Relaxed crystal structures

ZrTiSi (I4/mmm), relaxed in r2SCAN:
{"group": "I4/mmm", "cell": {"a": 3.804, "c": 14.704}, "sites": [["Ti", "4c", 0, 0.5, 0], ["Zr", "4e", 0, 0, 0.3214], ["Si", "4e", 0, 0, 0.1303]]}

ZrTiSi (P4/nmm), relaxed in r2SCAN:
{"group": "P4/nmm", "origin": 1, "cell": {"a": 3.808, "c": 7.335}, "sites": [["Ti", "2a", 0, 0, 0], ["Zr", "2c", 0, 0.5, 0.6419], ["Si", "2c", 0, 0.5, 0.2573]]}

NaRh2Si2 (I4/mmm), relaxed in PBEsol:
{"group": "I4/mmm", "cell": {"a": 4.043, "c": 9.765}, "sites": [["Na", "2a", 0, 0, 0], ["Rh", "4d", 0, 0.5, 0.25], ["Si", "4e", 0, 0, 0.3737]]}

Ca3Tc4Ru2Si6 (I4/mmm), relaxed in r2SCAN:
{"group": "I4/mmm", "cell": {"a": 4.117, "c": 30.501}, "sites": [["Ca", "2a", 0, 0, 0], ["Ca", "4e", 0, 0, 0.3301], ["Tc", "8g", 0, 0.5, 0.085], ["Ru", "4d", 0, 0.5, 0.25], ["Si", "4e", 0, 0, 0.4585], ["Si", "4e", 0, 0, 0.1284], ["Si", "4e", 0, 0, 0.2125]]}

Tc4AlSi3 (I4/mmm), relaxed in r2SCAN:
{"group": "I4/mmm", "cell": {"a": 4.182, "c": 11.91}, "sites": [["Al", "2a", 0, 0, 0], ["Si", "2b", 0, 0, 0.5], ["Si", "4e", 0, 0, 0.2467], ["Tc", "8g", 0, 0.5, 0.1291]]}

Ru3BeSi2 (I4/mmm), relaxed in r2SCAN:
{"group": "I4/mmm", "cell": {"a": 4.057, "c": 17.158}, "sites": [["Be", "4e", 0, 0, 0.1674], ["Ru", "8g", 0, 0.5, 0.0833], ["Ru", "4d", 0, 0.5, 0.25], ["Si", "2a", 0, 0, 0], ["Si", "2b", 0, 0, 0.5], ["Si", "4e", 0, 0, 0.3285]]}

LiRu3Si2 (I4/mmm), relaxed in r2SCAN:
{"group": "I4/mmm", "cell": {"a": 4.095, "c": 17.323}, "sites": [["Li", "4e", 0, 0, 0.1644], ["Ru", "8g", 0, 0.5, 0.0808], ["Ru", "4d", 0, 0.5, 0.25], ["Si", "2a", 0, 0, 0], ["Si", "2b", 0, 0, 0.5], ["Si", "4e", 0, 0, 0.3285]]}

LiTcRu2Si2 (I4/mmm), relaxed in r2SCAN:
{"group": "I4/mmm", "cell": {"a": 4.091, "c": 17.704}, "sites": [["Li", "4e", 0, 0, 0.1588], ["Ru", "8g", 0, 0.5, 0.0794], ["Tc", "4d", 0, 0.5, 0.25], ["Si", "2a", 0, 0, 0], ["Si", "2b", 0, 0, 0.5], ["Si", "4e", 0, 0, 0.3358]]}

LiRu3Si2 (I4/mmm), relaxed in PBEsol:
{"group": "I4/mmm", "cell": {"a": 4.087, "c": 17.264}, "sites": [["Li", "4e", 0, 0, 0.1651], ["Ru", "8g", 0, 0.5, 0.0811], ["Ru", "4d", 0, 0.5, 0.25], ["Si", "2a", 0, 0, 0], ["Si", "2b", 0, 0, 0.5], ["Si", "4e", 0, 0, 0.3276]]}
